Relaxed structures from a DFT study of Ti(cyclo[CCHCHCHCH]) adsorbed on Si-terminated C54-TiSi2(111)

They can include metastable forms and reference structures, such as a clean host or a free molecule. Learned potentials proposed many of the starting structures, and made any amorphous part.

A slab (C5H4Si48Ti25), relaxed in rev-vdW-DF2 with the first 30 atoms held:
82
Lattice="11.8869 0 0 -3.2621 11.4608 0 0 0 25" pbc="T T F"
Si 0.07 2.651 6
Si 6.014 2.651 6
Si 2.945 6.471 6
Si 8.889 6.471 6
Si -0.123 10.292 6
Si 5.82 10.292 6
Si 3.042 1.896 6.934
Si 8.986 1.896 6.934
Si -0.026 5.716 6.934
Si 5.917 5.716 6.934
Si 2.849 9.536 6.934
Si 8.792 9.536 6.934
Ti 5.072 0.384 7.256
Ti 11.016 0.384 7.256
Ti 2.004 4.204 7.256
Ti 7.947 4.204 7.256
Ti -1.065 8.024 7.256
Ti 4.879 8.024 7.256
Ti -0.968 3.448 8.19
Ti 4.975 3.448 8.19
Ti 1.907 7.269 8.19
Ti 7.85 7.269 8.19
Ti -1.162 11.089 8.19
Ti 4.782 11.089 8.19
Si 1.062 1.936 8.512
Si 7.005 1.936 8.512
Si 3.937 5.757 8.512
Si 9.88 5.757 8.512
Si 0.868 9.577 8.512
Si 6.812 9.577 8.512
Si 4.026 1.209 9.445
Si -2.152 8.836 9.449
Si 9.938 1.203 9.46
Si 0.936 5.035 9.466
Si 6.866 5.023 9.46
Si 3.804 8.851 9.469
Si 8.866 3.45 9.725
Si -0.148 7.274 9.734
Si 5.799 7.27 9.738
Si 2.739 11.087 9.744
Si 8.661 11.078 9.719
Si 2.922 3.444 9.752
Si 5.878 2.682 10.514
Si 2.826 6.529 10.548
Si 5.705 10.335 10.547
Si -0.052 2.697 10.567
Si 8.763 6.51 10.56
Si -0.246 10.313 10.56
Ti 1.989 1.145 10.96
Ti 7.936 1.184 11.125
Ti 4.863 4.987 11.149
Ti 7.76 8.837 11.139
Ti -1.065 4.994 11.168
Ti 1.799 8.854 11.201
Ti 4.903 0.428 11.898
Ti 10.929 0.446 11.913
Ti 1.871 4.25 11.924
Ti 7.817 4.273 11.882
Ti -1.193 8.085 11.896
Ti 4.747 8.093 11.902
Si -2.177 10.424 12.238
Si 9.76 2.728 12.262
Si 0.754 6.557 12.268
Si 6.7 6.574 12.264
Si 3.628 10.396 12.289
Si 3.753 2.717 12.427
Si 6.144 2.619 12.844
Si 3.088 6.424 12.91
Si 9.031 6.461 12.931
Si 5.973 10.265 12.906
Si 0.151 2.647 13
Si 0.117 10.037 13.141
Ti 2.115 1.154 13.657
C -0.176 10.876 14.808
H 4.833 0.826 14.978
C 3.79 0.609 15.201
H -2.317 10.292 15.197
C -1.517 11.019 15.321
C 2.896 1.466 15.886
C 1.63 0.813 15.962
H 3.129 2.454 16.28
H 0.737 1.209 16.44

A slab (C5H4Si48Ti25), relaxed in rev-vdW-DF2 with the first 30 atoms held:
82
Lattice="11.8869 0 0 -3.2621 11.4608 0 0 0 25" pbc="T T F"
Si 0.07 2.651 6
Si 6.014 2.651 6
Si 2.945 6.471 6
Si 8.889 6.471 6
Si -0.123 10.292 6
Si 5.82 10.292 6
Si 3.042 1.896 6.934
Si 8.986 1.896 6.934
Si -0.026 5.716 6.934
Si 5.917 5.716 6.934
Si 2.849 9.536 6.934
Si 8.792 9.536 6.934
Ti 5.072 0.384 7.256
Ti 11.016 0.384 7.256
Ti 2.004 4.204 7.256
Ti 7.947 4.204 7.256
Ti -1.065 8.024 7.256
Ti 4.879 8.024 7.256
Ti -0.968 3.448 8.19
Ti 4.975 3.448 8.19
Ti 1.907 7.269 8.19
Ti 7.85 7.269 8.19
Ti -1.162 11.089 8.19
Ti 4.782 11.089 8.19
Si 1.062 1.936 8.512
Si 7.005 1.936 8.512
Si 3.937 5.757 8.512
Si 9.88 5.757 8.512
Si 0.868 9.577 8.512
Si 6.812 9.577 8.512
Si 4.007 1.204 9.465
Si 9.933 1.194 9.451
Si 0.951 5.032 9.454
Si 6.877 5.022 9.459
Si -2.143 8.849 9.459
Si 3.799 8.843 9.464
Si 2.942 3.441 9.748
Si 8.857 3.434 9.726
Si -0.155 7.267 9.746
Si 5.795 7.273 9.716
Si 2.737 11.091 9.745
Si 8.674 11.1 9.725
Si 5.903 2.696 10.543
Si 2.812 6.485 10.523
Si -0.233 10.337 10.545
Si 5.693 10.341 10.549
Si -0.045 2.692 10.564
Si 8.727 6.543 10.59
Ti -1.12 4.999 10.986
Ti 4.877 5.002 11.144
Ti 7.736 8.838 11.118
Ti 2 1.188 11.155
Ti 7.96 1.194 11.152
Ti 1.805 8.797 11.161
Ti 4.945 0.444 11.908
Ti 10.898 0.429 11.906
Ti 1.86 4.267 11.886
Ti 7.879 4.284 11.901
Ti -1.241 8.035 11.925
Ti 4.773 8.073 11.887
Si -2.302 10.367 12.237
Si 3.815 2.742 12.299
Si 9.881 2.772 12.264
Si 6.796 6.559 12.269
Si 3.638 10.38 12.262
Si 0.702 6.534 12.403
Si 6.168 2.641 12.895
Si 3.09 6.447 12.86
Si 0.022 10.208 12.903
Si 5.977 10.247 12.916
Si 0.339 2.489 12.97
Si 9.008 6.499 13.245
Ti -0.764 4.8 13.667
C 9.559 5.817 14.92
H 8.57 3.791 14.984
C 9.429 4.412 15.234
H -0.635 7.229 15.397
C -1.048 6.225 15.455
C 10.611 3.97 15.869
C -0.403 5.091 16.003
H 10.82 2.957 16.206
H 0.588 5.072 16.453

A slab (C5H4Si48Ti25), relaxed in rev-vdW-DF2 with the first 30 atoms held:
82
Lattice="11.8869 0 0 -3.2621 11.4608 0 0 0 25" pbc="T T F"
Si 0.07 2.651 6
Si 6.014 2.651 6
Si 2.945 6.471 6
Si 8.889 6.471 6
Si -0.123 10.292 6
Si 5.82 10.292 6
Si 3.042 1.896 6.934
Si 8.986 1.896 6.934
Si -0.026 5.716 6.934
Si 5.917 5.716 6.934
Si 2.849 9.536 6.934
Si 8.792 9.536 6.934
Ti 5.072 0.384 7.256
Ti 11.016 0.384 7.256
Ti 2.004 4.204 7.256
Ti 7.947 4.204 7.256
Ti -1.065 8.024 7.256
Ti 4.879 8.024 7.256
Ti -0.968 3.448 8.19
Ti 4.975 3.448 8.19
Ti 1.907 7.269 8.19
Ti 7.85 7.269 8.19
Ti -1.162 11.089 8.19
Ti 4.782 11.089 8.19
Si 1.062 1.936 8.512
Si 7.005 1.936 8.512
Si 3.937 5.757 8.512
Si 9.88 5.757 8.512
Si 0.868 9.577 8.512
Si 6.812 9.577 8.512
Si 3.987 1.211 9.464
Si 9.925 1.202 9.456
Si 0.953 5.04 9.458
Si 6.867 5.027 9.46
Si -2.143 8.862 9.454
Si 3.787 8.85 9.463
Si 2.929 3.455 9.744
Si -0.142 7.283 9.744
Si 5.791 7.277 9.721
Si 2.721 11.095 9.747
Si 8.672 11.098 9.735
Si 8.864 3.455 9.765
Si -0.066 2.688 10.502
Si 5.897 2.696 10.543
Si 2.834 6.514 10.484
Si 8.765 6.518 10.521
Si -0.252 10.344 10.547
Si 5.69 10.331 10.543
Ti 7.944 1.191 11.145
Ti -1.048 5.025 11.051
Ti 4.858 4.996 11.12
Ti 1.975 1.203 11.159
Ti 1.773 8.794 11.189
Ti 7.745 8.823 11.155
Ti 10.854 0.45 11.887
Ti 4.902 0.465 11.905
Ti 1.83 4.318 11.88
Ti 7.807 4.291 11.932
Ti -1.234 8.089 11.861
Ti 4.73 8.117 11.873
Si 3.765 2.768 12.276
Si 6.628 6.567 12.256
Si -2.344 10.393 12.265
Si 3.582 10.403 12.274
Si 9.676 2.743 12.456
Si 3.065 6.458 12.807
Si 0.655 6.616 12.838
Si 0.141 2.647 12.869
Si 6.103 2.65 12.907
Si 8.926 6.468 12.906
Si -0.016 10.255 12.913
Si 5.918 10.293 12.909
Ti -1.152 4.839 13.75
C 0.305 6.242 14.682
H 1.578 4.405 14.973
C 0.656 4.939 15.198
H -1.489 7.514 15.171
C -0.96 6.572 15.295
C -0.404 4.456 16.002
C -1.404 5.469 16.062
H -0.445 3.492 16.504
H 9.55 5.407 16.619
